Relaxed structures: IrZr on amorphous HfSiO4

The learned potential PET-MAD made the oxide and the electrode by melting and quenching. DFT then relaxed the atoms toward forces of 0.1 eV/Å.

A periodic stack of oxide and electrode (Hf19Ir33O76Si19Zr32), relaxed in r2SCAN:
179
Lattice="10.5 0 0 0 10.5 0 0 0 26.467" pbc="T T T"
O 10.294 3.334 0.075
Si 0.023 1.776 0.392
O 7.644 7.499 0.5
O 2.54 9.2 0.469
O 5.436 9.204 0.621
Hf 9.822 7.706 0.877
O 4.542 6.644 0.987
Hf 5.94 0.872 1.319
Si 6.643 8.477 1.405
O 6.28 4.837 1.473
O 3.846 0.931 1.651
O 3.632 4.167 1.764
O 10.416 9.422 1.809
O 7.456 9.863 1.819
Si 4.751 5.342 1.9
Hf 1.909 10.356 1.926
O 0.137 1.522 1.99
O 0.331 6.454 1.967
O 7.927 1.871 2.114
Hf 9.127 0.347 2.623
O 5.632 2.362 2.693
Hf 7.384 3.679 2.74
O 6.374 7.771 2.832
Hf 3.709 2.548 2.897
O 9.018 4.807 2.924
O 8.926 7.501 3.129
O 2.505 8.953 3.201
Si 9.934 6.106 3.294
O 2.13 1.188 3.57
O 4.794 5.498 3.556
Si 7.52 7.683 3.997
O 9.412 0.515 4.492
O 6.896 3.736 4.65
O 0.158 6.139 4.708
O 7.476 6.271 4.74
Si 3.047 8.773 4.699
O 4.236 7.673 4.886
O 3.746 2.395 4.953
Si 4.296 6.056 4.995
O 7.416 8.901 5.009
Si 2.814 1.088 5.073
O 3.681 10.209 5.157
O 2.882 5.497 5.478
Si 6.933 5.024 5.58
O 1.816 8.386 5.721
O 9.834 3.253 6.028
Hf 10.142 1.292 6.124
O 5.464 5.594 6.116
O 1.654 0.935 6.206
Hf 1.395 6.456 6.335
O 7.836 4.796 6.898
Zr 7.126 9.527 6.937
Si 9.373 4.263 7.187
O 10.381 5.524 7.417
Zr 1.603 9.558 7.778
Ir 9.347 10.361 8.082
Zr 6.015 6.534 8.417
Ir 4.422 9.233 8.43
O 9.425 3.435 8.589
Zr 4.246 1.314 8.831
Ir 2.582 7.247 8.77
Ir 8.181 7.969 8.901
Ir 2.982 4.686 9.215
Zr 0.044 6.632 9.429
Zr 8.286 1.858 9.604
Ir 1.189 0.642 9.835
Zr 0.796 3.394 9.89
Ir 7.859 5.029 9.863
Zr 6.382 9.597 10.131
Zr 5.248 4.295 10.475
Ir 4.798 7.143 10.641
Zr 9.694 9.459 10.622
Zr 3.089 9.496 10.821
Ir 5.8 1.628 10.893
Ir 3.096 2.283 10.925
Zr 2.527 5.954 11.522
Zr 7.75 6.923 11.483
Ir 10.373 5.093 11.719
Ir 9.902 2.233 11.878
Ir 7.944 0.254 12.145
Ir 0.733 7.929 12.121
Zr 7.765 3.697 12.229
Ir 5.619 8.789 12.56
Zr 0.991 0.109 12.683
Ir 4.714 3.436 12.824
Ir 3.432 0.819 13.154
Zr 1.757 3.233 13.178
Zr 5.47 6.105 13.562
Zr 5.983 0.837 13.94
Zr 8.381 8.687 13.967
Zr 3.17 8.513 14.108
Ir 3.064 5.5 14.184
Ir 8.108 5.949 14.158
Zr 0.36 6.248 14.225
Zr 9.182 1.269 14.385
Ir 9.652 3.788 14.39
Ir 6.858 3.441 14.576
Ir 0.42 9.157 14.83
Ir 5.745 8.639 15.169
Zr 4.281 3.093 15.435
Zr 1.855 0.987 15.74
Ir 1.516 3.871 15.731
Ir 4.418 0.299 16.137
Ir 2.06 6.64 16.358
Ir 7.368 7.145 16.578
Ir 6.956 1.795 16.656
Ir 9.644 5.271 16.694
Ir 9.475 0.037 16.775
Ir 2.433 9.114 16.909
Zr 7.011 4.537 17.009
Zr 10.054 7.89 16.957
Zr 9.896 2.647 17.175
Zr 4.576 7.349 17.298
Zr 7.018 9.815 17.376
Ir 3.762 4.619 17.503
Ir 1.974 2.353 17.992
Zr 4.756 1.951 18.265
Zr 1.316 5.052 18.373
Zr 1.002 10.384 18.608
Si 7.106 6.847 18.858
O 6.943 5.186 19.156
O 5.45 7.124 19.319
O 6.803 9.545 19.338
O 4.39 0.468 19.815
Hf 5.002 5.085 19.822
O 5.664 3.092 20.107
O 1.642 5.987 20.142
O 8.051 7.309 20.167
O 10.292 8.911 20.377
O 8.46 2.865 20.498
O 1.82 10.406 20.724
Si 3.186 0.768 20.856
Hf 5.875 9.93 20.942
Si 6.928 2.63 20.997
Si 9.301 7.791 21.008
O 6.777 1.058 21.387
O 2.955 2.263 21.389
Si 0.966 5.691 21.54
O 0.543 4.095 21.643
O 10.06 6.528 21.7
O 4.489 5.413 21.756
O 0.058 1.556 22.113
Hf 0.326 9.991 22.104
O 4.011 10.412 22.102
Hf 9.288 3.028 22.31
O 8.937 8.745 22.37
O 7.11 3.398 22.475
O 6.376 8.822 22.547
O 1.914 6.05 22.813
Hf 1.795 2.81 22.877
O 1.318 8.738 23.238
Si 7.657 8.571 23.463
Hf 3.998 5.481 23.648
Si 3.937 0.455 23.661
O 2.361 0.997 23.738
O 5.069 1.561 23.829
O 3.069 3.777 23.886
O 8.354 1.802 23.967
O 10.35 3.793 24.009
O 10.323 0.053 24.108
O 7.82 7.111 24.139
Hf 6.5 2.77 24.45
Hf 1.172 7.041 24.52
O 7.871 9.748 24.591
Si 8.919 0.484 24.749
O 5.621 4.566 24.657
O 5.224 7.055 24.699
O 3.827 9.744 24.714
Hf 1.659 9.837 25.09
O 8.093 4.39 25.338
O 2.821 6.28 25.26
Si 9.747 4.383 25.411
Hf 6.784 6.088 25.477
O 10.208 5.917 25.711
O 0.169 8.448 25.734
Hf 3.856 7.958 25.994
O 6.332 1.836 26.21
O 9.231 0.894 26.299
O 1.368 0.996 26.412

A periodic stack of oxide and electrode (Hf19Ir33O76Si19Zr32), relaxed in r2SCAN:
179
Lattice="10.5 0 0 0 10.5 0 0 0 26.4556" pbc="T T T"
O 1.145 3.749 0.222
O 1.556 6.995 0.2
O 2.203 9.894 0.159
O 8.636 0.33 0.332
O 3.571 4.779 0.29
O 4.864 0.1 0.431
O 3.314 2.131 0.644
Si 2.61 3.624 0.86
O 7.253 8.197 0.901
Hf 5.442 8.738 1.096
Hf 0.911 8.769 1.087
Hf 8.402 6.709 1.427
O 9.515 2.516 1.477
Si 9.35 0.918 1.655
O 9.457 4.932 1.862
O 0.26 0.167 1.977
O 6.801 5.602 1.992
Hf 4.692 1.373 2.063
O 5.62 3.087 2.199
O 9.822 7.895 2.425
O 2.592 3.785 2.476
O 4.45 7.753 2.512
O 6.04 10.349 2.688
Si 6.272 4.393 2.919
O 2.135 8.973 2.872
O 8.45 0.843 3.005
O 3.234 0.98 3.249
Hf 9.522 3.591 3.31
Si 3.38 8.202 3.59
Si 7.309 10.392 3.732
Hf 1.439 0.282 3.826
O 7.546 3.8 3.755
O 0.865 2.277 3.86
Si 1.886 3.608 3.9
O 7.961 8.911 3.929
O 5.172 4.945 4.014
Si 9.508 8.339 4.027
O 0.737 4.737 4.101
O 0.017 9.501 4.489
O 2.688 7.076 4.552
O 4.114 9.232 4.624
O 9.545 6.975 4.88
O 3.068 3.62 5.025
O 6.919 0.59 5.121
O 9.345 3.73 5.353
Si 4.438 4.468 5.366
O 2.29 0.149 5.867
Hf 10.176 5.443 6.005
Si 3.614 9.703 6.078
Si 2.823 6.846 6.153
O 3.96 5.717 6.314
Zr 7.604 3.59 6.417
O 5.49 3.758 6.362
O 1.444 6.303 6.827
O 3.242 8.268 6.863
O 4.782 10.224 7.04
Hf 6.8 0.409 7.123
Zr 1.331 1.07 7.663
Ir 9.301 0.621 8.008
Ir 10.16 3.185 7.968
Ir 8.518 5.699 8.101
Ir 7.909 8.85 8.487
Zr 1.935 4.311 8.608
Ir 7.553 2.472 8.701
Zr 5.46 4.37 8.658
Zr 0.416 7.097 8.745
Zr 4.888 8.645 8.742
Ir 3.518 2.281 9.161
Ir 6.533 6.717 9.587
Ir 0.079 9.514 9.597
Ir 3.799 6.293 9.831
Zr 9.455 4.427 10.22
Zr 7.296 0.057 10.305
Ir 9.773 1.738 10.397
Ir 4.504 10.41 10.649
Zr 1.883 1.093 10.72
Ir 5.931 2.671 10.789
Ir 1.23 5.721 10.933
Zr 8.792 7.629 10.994
Zr 2.146 8.351 11.011
Zr 3.44 3.843 11.306
Zr 6.501 5.168 11.791
Zr 5.4 8.184 11.844
Zr 10.116 10.314 12.282
Ir 0.63 3.195 12.369
Zr 8.092 2.48 12.503
Ir 3.725 6.226 12.553
Ir 9.437 5.585 12.681
Ir 7.622 9.47 12.664
Ir 2.51 10.195 12.909
Zr 5.253 0.658 13.19
Ir 0.634 7.807 13.168
Ir 4.984 3.434 13.388
Zr 2.47 2.099 13.884
Zr 1.619 5.321 13.969
Zr 8.496 7.518 14.288
Zr 3.181 8.136 14.512
Ir 7.71 4.782 14.613
Ir 5.735 8.665 14.603
Ir 8.256 0.706 14.678
Zr 10.002 2.898 14.847
Zr 5.239 5.776 14.959
Zr 0.67 9.923 15.208
Zr 6.444 2.609 15.46
Ir 4.043 0.548 15.632
Ir 3.524 3.612 15.821
Ir 10.121 5.479 15.925
Ir 1.433 1.687 16.411
Ir 2.707 6.201 16.482
Ir 7.037 7.228 16.632
Ir 8.947 9.107 16.554
Zr 6.393 10.206 16.645
Ir 2.568 9.087 16.826
Zr 1.273 4.125 17.337
Zr 9.415 1 17.352
Zr 7.792 4.794 17.425
Zr 0.394 7.635 17.489
Ir 5.188 4.832 17.644
Zr 4.662 7.468 17.66
Zr 4.25 2.152 17.83
Ir 6.95 2.172 17.936
O 0.603 8.486 19.427
O 10.449 0.729 19.461
O 7.899 4.654 19.765
O 10.258 3.405 19.905
O 4.478 2.451 20.032
O 10.139 6.07 19.994
Hf 5.845 4.101 20.211
Si 0.077 9.792 20.237
Si 9.357 4.717 20.434
Si 0.313 2.004 20.512
O 1.922 2.075 20.505
O 9.146 9.221 20.768
Si 3.423 1.876 21.113
O 4.518 5.327 21.095
Hf 0.544 7.368 21.259
O 3.616 0.304 21.428
O 2.546 7.698 21.36
O 1.031 9.653 21.564
O 10.119 1.396 21.833
O 6.607 3.756 22.113
O 9.406 4.667 22.074
O 1.325 5.595 22.089
O 3.586 2.823 22.396
Hf 3.368 6.151 22.367
O 7.234 7.5 22.444
O 6.821 10.353 22.504
Hf 8.399 9.105 22.555
Hf 2.977 9.379 22.585
O 0.934 3.163 22.933
Si 0.301 4.605 22.929
O 4.559 7.844 22.915
O 10.018 7.714 23.016
Si 6.053 7.503 23.542
Hf 0.525 1.347 23.64
Si 3.499 3.243 23.951
Hf 6.528 4.112 24.011
O 3.214 4.866 24.003
Si 6.163 10.346 23.97
O 1.929 10.393 23.95
O 9.29 10.372 24.017
O 2.166 7.313 24.105
O 4.545 10.465 24.055
O 5.875 6.028 24.191
O 0.086 5.099 24.45
O 6.523 8.793 24.494
O 4.966 3.032 24.601
O 2.436 2.236 24.665
O 7.039 0.91 24.874
Hf 0.196 7.188 24.924
O 9.774 1.99 25.13
Si 8.634 0.776 25.23
O 7.988 3.855 25.275
Hf 3.291 0.596 25.623
Hf 3.21 6.405 25.697
O 10.187 8.709 26.019
O 4.491 7.754 26.134
O 9.242 6.195 26.16
Hf 9.702 4.109 26.324

A periodic stack of oxide and electrode (Hf19Ir33O76Si19Zr32), relaxed in r2SCAN:
179
Lattice="10.5 0 0 0 10.5 0 0 0 26.2337" pbc="T T T"
O 5.466 9.779 0.107
Hf 1.011 2.788 0.286
O 3.429 5.882 0.261
O 9.627 2.331 0.464
Hf 10.127 6.354 0.516
O 1.131 7.681 0.732
Si 1.995 9.047 0.773
O 7.975 9.905 0.961
O 5.546 7.368 1.409
Si 5.034 8.922 1.423
O 8.737 7.222 1.496
O 3.422 8.826 1.58
O 1.158 10.199 1.586
O 7.329 2.871 1.888
O 0.099 4.928 1.941
Hf 4.349 5.926 1.929
O 2.037 2.583 1.98
O 4.534 3.668 2.213
Hf 8.043 8.689 2.606
O 5.918 9.494 2.663
Si 3.351 2.581 2.847
Si 6.104 3.494 2.754
O 6.293 5.126 2.949
O 4.201 1.242 2.955
Si 0.45 10.287 3.065
O 10.178 1.21 3.241
O 9.83 9.152 3.257
O 3.121 6.32 3.402
Si 10.341 5.049 3.516
Hf 8.438 1.917 3.724
O 8.742 4.881 3.835
O 7.439 7.283 4.011
O 6.297 2.636 4.107
O 0.524 6.412 4.098
O 7.596 0.169 4.164
Hf 5.444 0.333 4.209
Si 7.351 5.713 4.154
O 1.617 10.156 4.183
O 3.072 3.181 4.334
O 0.51 3.837 4.387
Si 2.068 6.541 4.615
O 4.151 9.455 4.655
Si 2.652 9.474 5.219
Si 1.871 3.742 5.277
O 6.745 5.101 5.527
O 2.232 7.898 5.455
O 8.516 2.243 5.642
O 2.271 5.302 5.709
O 5.423 1.127 6.112
Zr 8.174 0.011 6.522
O 1.718 2.766 6.54
Hf 6.644 2.989 6.558
O 2.721 10.339 6.59
O 4.682 3.487 7.004
Hf 3.606 1.735 7.078
Zr 6.497 6.258 7.385
Zr 10.153 2.67 7.731
Zr 9.782 7.154 7.733
Ir 10.128 9.76 7.945
Zr 2.363 6.183 8.196
Ir 7.613 8.415 8.246
Zr 2.235 9.677 8.637
Ir 7.615 4.015 8.665
Ir 8.123 1.066 8.864
Zr 4.712 4.162 9.049
Ir 4.708 6.959 9.055
Ir 0.001 4.955 9.23
Zr 5.7 10.108 9.223
Ir 3.715 1.39 9.578
Ir 0.402 1.094 9.7
Ir 0.867 7.662 9.825
Zr 8.112 6.098 10.272
Zr 9.12 9.287 10.354
Ir 2.719 5.27 10.64
Zr 6.53 2.389 10.698
Zr 9.433 3.102 10.793
Ir 6.356 8.056 10.84
Zr 1.893 2.683 11.377
Zr 3.25 7.797 11.401
Ir 2.165 10.231 11.392
Ir 7.19 10.456 11.703
Ir 4.359 3.334 11.813
Zr 0.396 5.683 11.96
Zr 5.52 5.795 12.163
Zr 4.493 0.616 12.352
Ir 0.224 8.25 12.429
Zr 10.244 0.546 12.704
Ir 8.135 4.941 12.675
Ir 8.139 2.196 13.051
Ir 5.619 8.754 13.26
Zr 8.233 7.57 13.368
Ir 0.117 3.418 13.475
Zr 2.351 9.349 14.049
Zr 5.889 3.041 14.114
Zr 3.111 4.714 14.059
Ir 3.643 7.167 14.191
Zr 7.213 0.081 14.457
Zr 1.984 1.778 14.846
Ir 6.348 5.723 14.787
Ir 10.121 9.556 14.853
Ir 4.504 0.421 15.001
Zr 0.53 6.829 15.068
Ir 8.993 5.041 15.338
Zr 9.092 2.396 15.829
Ir 1.138 4.204 15.878
Zr 5.655 8.118 15.928
Ir 8.46 7.76 16.06
Ir 4.02 3.028 16.192
Ir 6.543 1.753 16.553
Ir 4.03 5.784 16.575
Ir 3.176 8.724 16.601
Ir 8.411 10.323 16.702
Zr 6.324 4.449 16.989
Zr 0.757 9.659 17.196
Ir 1.324 1.741 17.328
Zr 3.664 0.677 17.538
Ir 1.741 6.705 17.459
Zr 9.941 5.438 17.81
Zr 2.446 4.114 18.211
Si 0.781 7.396 19.381
O 0.427 9.032 19.433
O 0.627 4.542 19.541
O 9.683 6.748 19.623
O 3.462 0.602 19.995
O 6.103 10.182 20.021
O 8.716 10.182 20.172
O 0.757 0.746 20.505
O 2.38 3.001 20.526
O 6.613 5.107 20.605
Si 10.269 9.963 20.603
O 4.169 8.614 20.672
Si 4.618 10.138 20.693
Si 2.205 1.429 20.753
Si 7.392 9.528 20.805
Hf 8.322 5.997 20.943
O 1.536 7.108 20.905
O 7.405 7.891 21.021
O 3.384 5.377 21.179
Hf 1.406 4.864 21.273
O 9.024 4.125 21.829
Hf 5.159 4.637 21.848
O 7.868 1.591 21.966
Hf 3.489 7.4 22.04
O 10.156 9.163 22.009
O 4.69 0.285 22.178
O 10.301 6.051 22.257
O 7.054 9.792 22.409
O 2.307 1.282 22.467
Si 8.883 2.656 22.49
O 5.789 2.921 22.489
O 10.307 1.92 22.61
O 5.22 6.481 22.648
O 2.23 8.978 22.757
Hf 0.579 7.751 23.042
Hf 6.295 1.166 23.134
O 1.469 3.814 23.138
O 7.783 6.25 23.082
Hf 6.568 7.962 23.22
Si 1.215 2.206 23.32
O 2.229 6.504 23.493
O 4.651 8.66 23.627
O 4.214 4.247 23.911
Hf 9.219 5.212 23.892
Hf 3.359 10.174 23.905
O 8.53 3.178 24.035
O 4.482 1.445 24.432
O 10.114 6.945 24.682
O 1.258 1.691 24.828
Hf 2.612 5.101 24.884
O 7.302 8.679 24.883
O 7.211 0.876 25.045
Si 4.492 2.992 24.989
O 2.405 9.59 25.533
O 0.787 4.62 25.641
O 5.892 3.273 25.733
O 3.111 3.245 25.827
O 8.596 4.957 25.857
Si 7.065 9.95 25.879
Hf 7.92 3.033 26.025

A periodic stack of oxide and electrode (Hf19Ir33O76Si19Zr32), relaxed in r2SCAN:
179
Lattice="10.5 0 0 0 10.5 0 0 0 26.0469" pbc="T T T"
O 8.529 2.119 0.008
Hf 3.946 1.923 0.072
O 2.896 10.393 0.095
O 8.885 6.454 0.216
Si 10.081 1.834 0.309
O 10.207 0.207 0.471
O 5.832 2.067 0.601
Si 7.305 2.637 0.934
O 7.36 4.221 0.881
O 1.039 4.896 0.894
O 6.39 7.623 0.928
Hf 0.053 6.668 1.105
O 9.241 8.58 1.504
Si 2.704 9.543 1.496
O 1.183 8.816 1.573
O 2.9 2.349 1.666
O 3.817 8.419 1.716
O 0.002 2.459 1.776
Hf 7.563 5.934 1.808
Si 10.309 9.756 1.783
O 3.349 5.25 1.861
Hf 1.71 3.674 2.328
O 7.713 1.946 2.447
O 6.323 10.098 2.519
O 9.443 5.907 2.685
O 2.672 0.036 2.768
O 10.113 0.06 3.145
Hf 5.294 8.402 3.072
Si 6.656 0.954 3.288
O 6.715 4.87 3.29
O 7.191 7.47 3.335
Si 3.262 5.665 3.458
O 1.6 5.853 3.585
O 5.413 1.786 3.81
Hf 9.675 1.954 3.88
O 4.326 6.743 3.9
O 0.59 3.416 4.026
O 3.394 4.136 4.075
O 4.385 9.482 4.441
Si 2.982 10.271 4.362
Hf 10.295 5.241 4.539
O 7.717 0.637 4.571
O 8.668 3.698 4.622
Si 7.24 4.553 4.759
Si 7.904 7.55 4.794
O 9.459 7.969 4.893
O 1.758 9.379 4.933
O 3.025 1.212 5.143
Hf 4.437 2.857 5.187
O 7.895 5.993 5.362
O 0.075 1.189 5.531
O 6.928 8.693 5.492
O 6.105 3.877 5.662
Hf 10.449 9.635 5.666
Si 7.268 10.263 5.948
O 0.156 5.288 6.367
O 6.054 0.544 6.619
O 8.648 10.131 6.79
O 3.401 3.026 6.927
Hf 1.849 1.65 6.996
Zr 4.609 7.576 8.022
Zr 0.451 5.043 8.336
Zr 1.622 8.903 8.415
Zr 5.443 0.543 8.611
Zr 8.847 9.686 8.934
Zr 3.429 3.646 9.048
Ir 2.895 0.573 9.121
Ir 2.613 6.334 9.113
Ir 0.923 2.565 9.342
Ir 5.437 5.697 9.542
Zr 8.032 6.493 9.476
Ir 6.415 8.61 9.634
Ir 10.46 7.297 9.74
Zr 6.748 3.489 10.364
Ir 0.438 10.19 10.366
Ir 9.329 4.349 10.469
Ir 7.177 0.543 10.683
Zr 4.304 9.534 11.078
Ir 4.787 1.761 11.167
Zr 9.517 1.786 11.284
Ir 3.669 7.017 11.323
Zr 1.367 4.768 11.623
Zr 2.109 1.544 11.69
Ir 3.916 4.247 11.689
Zr 6.36 6.431 11.966
Zr 1.292 8.131 12.007
Ir 9.162 6.601 12.117
Zr 8.294 9.141 12.164
Ir 7.255 2.334 12.791
Ir 0.334 10.359 13.269
Ir 5.37 8.398 13.415
Zr 8.869 4.397 13.485
Ir 3.173 10.378 13.458
Ir 0.6 2.761 13.639
Ir 5.888 4.435 13.552
Zr 5.756 0.531 13.713
Zr 3.443 6.408 13.797
Zr 3.318 3.164 14.17
Ir 0.903 5.474 14.179
Zr 8.853 0.998 14.507
Zr 9.725 7.823 14.529
Ir 1.787 8.323 14.679
Zr 6.686 6.482 15.056
Ir 7.402 9.231 15.12
Zr 1.59 0.815 15.566
Zr 6.574 3.2 15.832
Ir 4.334 4.928 15.911
Zr 4.14 9.013 15.915
Ir 4.491 1.274 16.017
Ir 9.227 5.257 16.23
Ir 0.977 3.414 16.395
Zr 1.451 6.168 16.665
Ir 9.807 9.963 16.7
Ir 8.996 2.381 16.844
Zr 7.022 0.25 17.292
Ir 1.736 8.875 17.306
Zr 8.562 7.496 17.427
Ir 6.098 8.226 17.411
Ir 6.454 5.521 17.486
Zr 3.443 3.136 17.573
Ir 3.907 6.828 17.632
Ir 2.892 0.54 18.357
Zr 0.669 1.734 18.546
Zr 8.261 4.162 18.521
Si 9.597 9.719 18.931
O 9.67 8 19.256
Zr 3.247 8.502 19.42
O 7.972 9.913 19.385
O 6.218 1.132 19.482
O 4.25 3.092 19.662
O 10.398 10.438 20.193
Si 5.605 2.455 20.258
O 1.217 2.864 20.26
O 10.358 5.699 20.422
O 5.519 9.241 20.41
Si 6.771 10.346 20.361
O 6.873 3.473 20.53
Si 0.025 7.299 20.467
O 1.5 7.993 20.594
Hf 2.922 1.786 20.912
O 2.692 5.07 21.456
O 4.257 7.278 21.625
O 4.982 1.859 21.661
Hf 0.814 4.36 21.662
O 7.262 0.195 21.833
O 9.823 8.062 21.765
Si 5.529 8.313 21.781
O 6.966 7.662 21.897
Hf 0.739 9.723 21.922
O 2.61 0.007 22.083
Si 3.8 5.821 22.308
Hf 6.819 4.039 22.516
O 1.897 2.616 22.746
O 10.002 3.251 22.729
O 5.128 5.013 22.656
O 8.194 5.279 22.947
O 5.116 9.395 22.926
O 0.077 0.631 23.101
O 0.467 6.049 23.116
Hf 8.489 7.177 23.094
Si 0.471 2.167 23.447
Hf 6.296 0.719 23.526
O 1.72 8.525 23.499
O 6.865 2.569 23.733
O 3.014 6.202 23.743
Si 1.511 6.956 23.908
Hf 3.44 9.691 24.065
O 4.391 0.928 24.335
O 9.374 8.371 24.44
O 6.891 7.458 24.571
O 7.17 10.254 24.999
O 0.5 2.288 25.1
O 4.371 8.286 25.113
O 3.329 3.584 25.309
O 1.478 6.876 25.536
Si 5.57 7.3 25.542
O 4.982 5.832 25.721
Hf 8.075 8.719 25.803
Hf 3.064 5.379 25.904

A periodic stack of oxide and electrode (Hf19Ir33O76Si19Zr32), relaxed in r2SCAN:
179
Lattice="10.5 0 0 0 10.5 0 0 0 27.1534" pbc="T T T"
O 1.066 9.926 0.129
O 3.842 8.417 0.295
O 9.577 2.752 0.356
O 6.546 4.8 0.359
Si 5.356 3.824 0.839
O 3.874 4.621 0.927
O 9.031 0.01 1.262
Hf 0.501 6.721 1.377
O 2.581 6.583 1.547
O 7.215 7.35 1.546
Si 4.184 9.002 1.814
Hf 7.441 9.307 1.78
O 5.576 9.855 1.809
Si 1.329 9.984 1.759
O 9.298 5.765 1.856
Hf 9.504 1.828 2.066
O 1.231 4.537 2.11
Si 2.774 5.064 2.106
O 0.453 8.654 2.188
O 2.873 9.863 2.194
O 5.646 3.29 2.32
O 0.818 0.9 2.404
O 7.707 1.816 2.948
O 4.427 7.813 2.869
Si 6.774 3.051 3.497
O 7.76 4.386 3.542
Hf 7.677 6.478 3.498
O 0.796 6.64 3.47
O 8.49 8.547 3.479
O 3.431 4.915 3.564
O 10.249 2.689 3.84
Hf 10.309 4.796 3.777
Hf 10.386 8.197 4.356
O 0.938 9.873 4.446
Hf 1.085 1.282 4.744
O 9.235 6.303 4.733
O 6.25 6.791 4.729
Hf 4.51 7.679 4.826
O 5.987 2.78 4.884
Si 2.738 5.136 5.042
O 4.158 9.622 4.956
O 1.247 4.547 5.109
O 2.87 1.841 5.274
O 2.891 6.697 5.442
O 3.719 4.428 6.118
Hf 4.503 2.524 6.221
O 0.321 8.445 6.525
O 0.332 0.721 6.608
Si 4.187 9.835 6.551
O 5.125 0.603 6.942
O 4.808 8.376 7.007
O 2.663 10.07 7.16
Si 0.964 9.794 7.338
Zr 3.343 5.198 8.182
Zr 10.3 7.507 8.563
Zr 10.048 1.436 8.665
Zr 6.315 0.992 8.912
Zr 5.676 8.007 8.939
Ir 4.426 2.988 8.997
Ir 1.604 3.132 8.984
Zr 2.851 0.782 9.264
Ir 8.07 9.192 9.419
Ir 0.595 9.754 9.655
Zr 6.539 4.443 9.752
Ir 8.201 6.548 9.877
Zr 9.932 4.321 10.046
Ir 1.567 5.942 10.066
Ir 8.207 2.362 10.426
Ir 4.454 6.091 10.462
Zr 2.638 8.248 10.624
Ir 4.979 9.976 10.573
Ir 0.822 1.685 11.314
Zr 2.873 3.686 11.28
Zr 8.97 0.041 11.633
Zr 7.082 7.934 11.803
Zr 10.198 7.107 11.901
Zr 6.136 2.162 12.197
Ir 7.883 5.051 12.182
Zr 3.16 0.518 12.445
Ir 0.644 4.565 12.426
Ir 0.977 9.401 12.494
Ir 4.565 8.109 12.624
Zr 9.203 2.949 13.141
Ir 6.233 10.274 13.063
Zr 5.541 5.486 13.208
Zr 2.579 6.308 13.393
Ir 4.178 3.254 13.639
Ir 8.73 8.803 13.717
Ir 10.242 0.732 14.092
Zr 1.713 2.827 14.437
Ir 6.926 3.523 14.707
Zr 8.576 6.025 14.731
Ir 2.21 0.036 14.865
Ir 0.709 5.423 14.983
Zr 6.273 8.451 15.035
Zr 4.773 0.843 15.134
Ir 3.603 8.217 15.129
Zr 0.66 8.267 15.08
Zr 7.921 0.956 15.346
Ir 9.704 3.262 15.826
Ir 6.124 6.017 16.124
Zr 4.353 4.057 16.266
Ir 9.063 9.182 16.489
Zr 0.33 0.801 16.866
Ir 2.857 1.818 16.933
Ir 2.091 6.716 16.957
Ir 6.021 1.961 17.141
Ir 1.635 4.098 17.156
Zr 7.62 4.08 17.348
Ir 9.94 5.838 17.317
Ir 2.545 9.514 17.322
Ir 6.229 9.757 17.336
Zr 4.516 7.693 17.711
Zr 7.798 7.377 17.807
Ir 8.727 1.618 18.209
Zr 0.448 8.267 18.428
Zr 4.178 0.609 18.717
Zr 10.402 3.453 18.93
Hf 2.525 5.65 19.408
O 4.399 6.505 19.657
O 7.505 7.566 19.908
O 9.797 9.234 20.042
O 7.193 4.747 20.543
O 0.84 2.019 20.598
O 2.529 4.006 20.627
O 1.125 6.559 20.614
Hf 9.6 0.851 20.729
O 3.569 1.464 20.795
Si 8.613 8.4 20.776
Hf 5.954 6.282 20.94
Si 2.308 2.499 21.102
O 8.642 2.487 21.322
O 9.8 4.784 21.251
Si 8.323 4.055 21.488
O 7.878 9.663 21.566
Si 10.491 6.223 21.737
O 9.303 7.332 21.76
O 6.407 7.657 22.288
O 4.873 5.566 22.434
O 5.338 10.025 22.365
O 10.379 0.188 22.563
Si 6.694 9.183 22.627
Hf 4.538 1.235 22.69
O 6.167 2.241 22.695
O 2.553 2.399 22.81
O 7.78 4.335 23.008
O 0.447 6.214 23.3
Si 6.788 3.289 23.782
O 2.86 4.744 23.83
Si 4.445 5.178 23.929
Si 0.334 10.364 24.043
Si 2.121 3.349 24.137
O 7.328 9.337 24.116
O 0.539 3.377 24.319
O 1.941 10.375 24.294
O 5.448 3.97 24.393
O 4.425 1.104 24.691
O 10.292 8.886 24.706
O 7.718 2.671 24.947
O 10.038 0.787 25.228
O 4.455 6.138 25.225
Hf 0.325 6.885 25.152
O 5.106 9.025 25.325
O 2.2 7.845 25.429
O 2.771 2.866 25.547
Si 6.675 8.73 25.491
Hf 9.512 3.156 25.585
Hf 3.255 9.674 25.68
O 9.291 5.189 25.826
O 7.092 7.187 25.759
Si 3.97 1.901 26.058
Hf 9.672 9.764 26.56
O 1.302 5.894 26.657
Hf 3.223 6.621 26.663
O 7.525 9.476 26.732
O 3.408 0.687 26.94
O 5.111 2.67 26.894
O 9.771 7.634 26.953
Hf 7.977 6.109 27.138
